Relaxed structures: P-3m1 CaCd2P2(10-11) on Pm-3m BaSnO3(100)

2 cells of CaCd2P2(10-11) on 4 of BaSnO3(100), with [1-210] along [010]; the film is strained by +4.0% and −3.6% in the plane and +0.2% along its normal. The learned potential PET-MAD placed the film on the substrate, for up to three pairs of terminations. DFT then relaxed up to 6 Å on each side of the interface, with the rest of the substrate held and the rest of the film rigid, and the same atoms of each slab alone.

The interface (20 Ba, 14 Ca, 28 Cd, 60 O, 28 P and 20 Sn atoms), relaxed in r2SCAN+rVV10:
170
Lattice="4.1233 0 0 0 16.4931 0 0 0 56" pbc="T T F"
O 2.059 2.06 7.29
O 2.059 6.183 7.29
O 2.059 10.307 7.29
O 2.059 14.43 7.29
Ba 0.001 -0.001 7.414
Ba 0.001 4.122 7.414
Ba 0.001 8.245 7.414
Ba 0.001 12.369 7.414
Sn 2.061 2.059 9.329
Sn 2.061 6.183 9.329
Sn 2.061 10.306 9.329
Sn 2.061 14.429 9.329
O 0 2.06 9.35
O 2.062 4.122 9.35
O 0 6.183 9.35
O 2.062 8.245 9.35
O 0 10.306 9.35
O 2.062 12.368 9.35
O 0 14.43 9.35
O 2.062 16.491 9.35
O 2.061 2.062 11.399
Ba 4.121 4.12 11.428
O 2.061 6.185 11.399
Ba 4.121 8.244 11.428
O 2.061 10.309 11.399
Ba 4.121 12.367 11.428
O 2.061 14.432 11.399
Ba 4.121 16.49 11.428
O 2.062 0 13.463
O 0 2.062 13.463
Sn 2.062 2.062 13.463
O 2.062 4.123 13.463
O 0 6.185 13.463
Sn 2.062 6.185 13.463
O 2.062 8.246 13.463
O 0 10.308 13.463
Sn 2.062 10.308 13.463
O 2.062 12.37 13.463
O 0 14.431 13.463
Sn 2.062 14.431 13.463
Ba 0 0 15.524
O 2.062 2.062 15.524
Ba 0 4.123 15.524
O 2.062 6.185 15.524
Ba 0 8.246 15.524
O 2.062 10.308 15.524
Ba 0 12.37 15.524
O 2.062 14.431 15.524
O 2.062 0 17.586
O 0 2.062 17.586
Sn 2.062 2.062 17.586
O 2.062 4.123 17.586
O 0 6.185 17.586
Sn 2.062 6.185 17.586
O 2.062 8.246 17.586
O 0 10.308 17.586
Sn 2.062 10.308 17.586
O 2.062 12.37 17.586
O 0 14.431 17.586
Sn 2.062 14.431 17.586
Ba 0 0 19.648
O 2.062 2.062 19.648
Ba 0 4.123 19.648
O 2.062 6.185 19.648
Ba 0 8.246 19.648
O 2.062 10.308 19.648
Ba 0 12.37 19.648
O 2.062 14.431 19.648
O 2.072 0.001 21.733
Sn 2.028 2.064 21.702
O 4.088 2.053 21.692
O 2.028 4.129 21.691
Sn 2.026 6.19 21.716
O 4.087 6.205 21.705
O 2.052 8.248 21.733
O 0.036 10.299 21.692
Sn 2.096 10.31 21.702
O 2.095 12.376 21.691
Sn 2.098 14.436 21.716
O 0.037 14.451 21.705
Ba 4.028 4.152 23.711
Ba 0.097 12.399 23.711
O 1.932 2.11 23.753
O 1.952 6.147 23.797
Ba 4.111 8.23 23.757
O 2.193 10.357 23.753
O 2.172 14.393 23.798
Ba 0.013 16.477 23.757
O 2.22 0.011 25.73
O 3.934 2.274 25.694
O 1.905 8.258 25.73
O 0.19 10.521 25.694
Sn 1.871 2.051 25.801
O 3.942 5.994 25.814
Sn 2.254 10.298 25.801
O 0.183 14.241 25.814
Sn 1.896 6.221 25.912
Sn 2.229 14.467 25.912
O 1.887 4.127 26.048
O 2.237 12.373 26.048
Ca 3.889 4.064 27.353
Ca 0.235 12.311 27.353
Cd 3.414 0.356 27.92
Cd 0.71 8.602 27.92
P 1.359 1.767 28.376
P 2.766 10.014 28.376
P 1.3 6.137 28.603
P 2.824 14.384 28.604
Cd 3.208 7.233 29.72
Cd 0.917 15.481 29.72
Cd 1.14 2.509 30.795
Cd 2.985 10.755 30.795
P 3.196 3.759 31.591
P 0.93 12.005 31.592
Ca 1.121 5.835 31.946
Ca 3.004 14.082 31.945
P 3.132 8.04 32.123
P 0.991 16.287 32.123
Cd 3.092 1.194 32.866
Cd 1.031 9.441 32.866
Cd 3.094 4.139 34.114
Cd 1.033 12.386 34.114
P 1.034 5.52 34.833
P 3.095 13.767 34.833
Ca 3.094 7.689 35.131
Ca 1.032 15.936 35.131
P 3.093 1.612 35.431
P 1.031 9.859 35.431
Cd 1.031 2.994 36.148
Cd 3.092 11.241 36.148
Cd 1.033 5.939 37.396
Cd 3.094 14.186 37.396
P 3.095 7.32 38.115
P 1.034 15.567 38.115
Ca 3.094 1.243 38.413
Ca 1.032 9.489 38.413
P 1.031 3.412 38.713
P 3.093 11.659 38.713
Cd 3.092 4.794 39.43
Cd 1.031 13.04 39.43
Cd 3.094 7.739 40.678
Cd 1.033 15.986 40.678
P 3.095 0.873 41.397
P 1.034 9.12 41.397
Ca 1.032 3.042 41.696
Ca 3.094 11.289 41.696
P 3.093 5.212 41.995
P 1.031 13.459 41.995
Cd 1.031 6.593 42.712
Cd 3.092 14.84 42.712
Cd 3.094 1.292 43.96
Cd 1.033 9.539 43.96
P 1.032 2.7 44.632
P 3.094 10.946 44.632
Ca 3.094 4.889 44.943
Ca 1.032 13.135 44.943
P 1.033 7.045 45.256
P 3.095 15.292 45.256
Cd 1.033 0.22 46.037
Cd 3.094 8.467 46.037
Cd 1.033 3.379 47.097
Cd 3.095 11.626 47.097
P 3.094 4.518 48.086
P 1.032 12.764 48.086
Ca 1.033 6.658 48.176
Ca 3.094 14.904 48.176
P 1.034 0.49 48.611
P 3.096 8.737 48.611
Cd 3.096 1.959 48.754
Cd 1.034 10.206 48.754

The strained slab of P-3m1 CaCd2P2(10-11) alone (14 Ca, 28 Cd and 28 P atoms), relaxed in r2SCAN+rVV10:
70
Lattice="4.1233 0 0 0 16.4931 0 0 0 34.56" pbc="T T F"
Cd 3.094 0.599 6.915
Cd 1.032 8.846 6.915
P 1.032 2.075 7.057
P 3.093 10.321 7.057
Ca 3.093 4.155 7.509
Ca 1.032 12.401 7.509
P 1.032 6.307 7.592
P 3.093 14.553 7.592
Cd 3.093 7.429 8.596
Cd 1.032 15.675 8.596
Cd 1.032 2.321 9.643
Cd 3.094 10.567 9.643
P 3.094 3.747 10.422
P 1.032 11.994 10.422
Ca 1.032 5.901 10.748
Ca 3.093 14.148 10.748
P 3.093 8.092 11.061
P 1.031 16.338 11.061
Cd 3.093 1.252 11.733
Cd 1.031 9.498 11.733
Cd 3.095 4.197 12.981
Cd 1.033 12.443 12.981
P 1.034 5.578 13.7
P 3.095 13.824 13.7
Ca 3.094 7.747 13.999
Ca 1.032 15.993 13.999
P 3.093 1.67 14.298
P 1.032 9.916 14.298
Cd 1.031 3.051 15.015
Cd 3.093 11.298 15.015
Cd 1.033 5.997 16.263
Cd 3.095 14.243 16.263
P 3.095 7.377 16.982
P 1.034 15.624 16.982
Ca 3.094 1.3 17.281
Ca 1.032 9.547 17.281
P 1.032 3.47 17.58
P 3.093 11.716 17.58
Cd 3.093 4.851 18.297
Cd 1.031 13.098 18.297
Cd 3.095 7.796 19.546
Cd 1.033 16.043 19.546
P 3.095 0.931 20.265
P 1.034 9.177 20.265
Ca 1.032 3.1 20.563
Ca 3.094 11.346 20.563
P 3.093 5.269 20.863
P 1.032 13.516 20.863
Cd 1.031 6.651 21.579
Cd 3.093 14.897 21.579
Cd 3.095 1.349 22.828
Cd 1.033 9.596 22.828
P 1.033 2.757 23.499
P 3.094 11.003 23.499
Ca 3.094 4.946 23.811
Ca 1.032 13.192 23.811
P 1.033 7.103 24.123
P 3.095 15.349 24.123
Cd 1.033 0.278 24.905
Cd 3.095 8.524 24.905
Cd 1.034 3.437 25.964
Cd 3.095 11.683 25.964
P 3.094 4.575 26.953
Ca 1.033 6.715 27.043
P 1.032 12.822 26.953
Ca 3.095 14.962 27.043
P 1.034 0.547 27.479
P 3.096 8.794 27.479
Cd 3.096 2.016 27.622
Cd 1.035 10.263 27.622

The interface (20 Ba, 14 Ca, 28 Cd, 60 O, 28 P and 20 Sn atoms), relaxed in r2SCAN+rVV10:
170
Lattice="4.1233 0 0 0 16.4931 0 0 0 56" pbc="T T F"
O 4.122 2.059 7.15
O 2.064 4.122 7.15
O 4.122 6.182 7.15
O 2.064 8.245 7.15
O 4.122 10.305 7.15
O 2.064 12.368 7.15
O 4.122 14.429 7.15
O 2.064 16.491 7.15
Sn 2.06 2.06 7.168
Sn 2.06 6.184 7.168
Sn 2.06 10.307 7.168
Sn 2.06 14.43 7.168
Ba 4.122 4.12 9.141
Ba 4.122 8.243 9.141
Ba 4.122 12.366 9.141
Ba 4.122 16.49 9.141
O 2.062 2.061 9.194
O 2.062 6.184 9.194
O 2.062 10.307 9.194
O 2.062 14.43 9.194
O 0.001 2.061 11.251
Sn 2.062 2.06 11.256
O 2.064 4.122 11.251
O 0.001 6.184 11.251
Sn 2.062 6.183 11.256
O 2.064 8.245 11.251
O 0.001 10.308 11.251
Sn 2.062 10.306 11.256
O 2.064 12.368 11.251
O 0.001 14.431 11.251
Sn 2.062 14.43 11.256
O 2.064 16.491 11.251
Ba 0 0 13.311
O 2.062 2.062 13.311
Ba 0 4.123 13.311
O 2.062 6.185 13.311
Ba 0 8.246 13.311
O 2.062 10.308 13.311
Ba 0 12.37 13.311
O 2.062 14.431 13.311
O 2.062 0 15.373
O 0 2.062 15.373
Sn 2.062 2.062 15.373
O 2.062 4.123 15.373
O 0 6.185 15.373
Sn 2.062 6.185 15.373
O 2.062 8.246 15.373
O 0 10.308 15.373
Sn 2.062 10.308 15.373
O 2.062 12.37 15.373
O 0 14.431 15.373
Sn 2.062 14.431 15.373
Ba 0 0 17.434
O 2.062 2.062 17.434
Ba 0 4.123 17.434
O 2.062 6.185 17.434
Ba 0 8.246 17.434
O 2.062 10.308 17.434
Ba 0 12.37 17.434
O 2.062 14.431 17.434
O 2.062 0 19.496
O 0 2.062 19.496
Sn 2.062 2.062 19.496
O 2.062 4.123 19.496
O 0 6.185 19.496
Sn 2.062 6.185 19.496
O 2.062 8.246 19.496
O 0 10.308 19.496
Sn 2.062 10.308 19.496
O 2.062 12.37 19.496
O 0 14.431 19.496
Sn 2.062 14.431 19.496
Ba 0.024 0.017 21.515
Ba 0.003 4.11 21.53
O 2.036 6.17 21.548
Ba 4.099 8.263 21.515
Ba 4.121 12.357 21.53
O 2.087 14.416 21.548
O 2.093 2.081 21.573
O 2.03 10.328 21.573
O 2.114 0.015 23.554
O 0.061 2.092 23.642
Sn 2.013 6.179 23.592
O 4.075 6.174 23.568
O 2.009 8.261 23.554
O 4.063 10.339 23.642
O 0.049 14.421 23.568
Sn 2.111 14.425 23.592
Sn 2.122 2.078 23.667
O 2.057 4.119 23.654
Sn 2.001 10.325 23.667
O 2.066 12.366 23.654
Ba 3.998 8.233 25.419
Ba 0.126 16.48 25.419
Ba 4.119 4.184 25.61
O 1.968 6.203 25.632
Ba 0.005 12.431 25.61
O 2.156 14.449 25.632
O 2.224 2.015 25.777
O 1.899 10.261 25.777
Cd 1.517 6.519 27.914
Cd 2.606 14.766 27.914
Ca 2.562 1.814 28.167
Ca 1.562 10.06 28.168
P 3.543 7.979 28.473
P 0.58 16.226 28.473
P 1.046 4.088 28.791
P 3.076 12.335 28.791
Cd 3.167 5.162 29.855
Cd 0.955 13.409 29.854
Cd 0.952 0.139 30.96
Cd 3.17 8.386 30.96
P 3.018 1.519 31.661
P 1.105 9.765 31.661
Ca 1.018 3.614 31.987
Ca 3.104 11.86 31.987
P 3.089 5.811 32.303
P 1.032 14.058 32.303
Cd 1.029 7.229 32.97
Cd 3.091 15.475 32.97
Cd 3.093 1.927 34.218
Cd 1.031 10.174 34.218
P 1.032 3.308 34.938
P 3.094 11.555 34.938
Ca 3.092 5.477 35.236
Ca 1.031 13.724 35.236
P 1.03 7.647 35.536
P 3.091 15.893 35.536
Cd 1.029 0.782 36.252
Cd 3.091 9.029 36.252
Cd 1.031 3.727 37.501
Cd 3.093 11.974 37.501
P 3.094 5.108 38.22
P 1.032 13.355 38.22
Ca 1.031 7.277 38.518
Ca 3.092 15.524 38.518
P 1.03 1.2 38.818
P 3.091 9.447 38.818
Cd 3.091 2.582 39.535
Cd 1.029 10.828 39.535
Cd 3.093 5.527 40.783
Cd 1.031 13.774 40.783
P 1.032 6.908 41.502
P 3.094 15.155 41.502
Ca 1.031 0.831 41.8
Ca 3.092 9.077 41.8
P 3.091 3 42.1
P 1.03 11.246 42.1
Cd 1.029 4.382 42.817
Cd 3.091 12.628 42.817
Cd 1.031 7.327 44.065
Cd 3.093 15.573 44.065
P 1.031 0.488 44.737
P 3.092 8.734 44.737
Ca 3.092 2.677 45.048
Ca 1.031 10.923 45.048
P 1.031 4.833 45.361
P 3.093 13.08 45.361
Cd 3.093 6.255 46.142
Cd 1.031 14.501 46.142
Cd 1.032 1.167 47.201
Cd 3.093 9.414 47.201
P 3.092 2.306 48.191
P 1.031 10.552 48.191
Ca 1.031 4.446 48.281
Ca 3.093 12.692 48.281
P 3.094 6.525 48.716
P 1.033 14.771 48.716
Cd 1.033 7.994 48.859
Cd 3.095 16.24 48.859
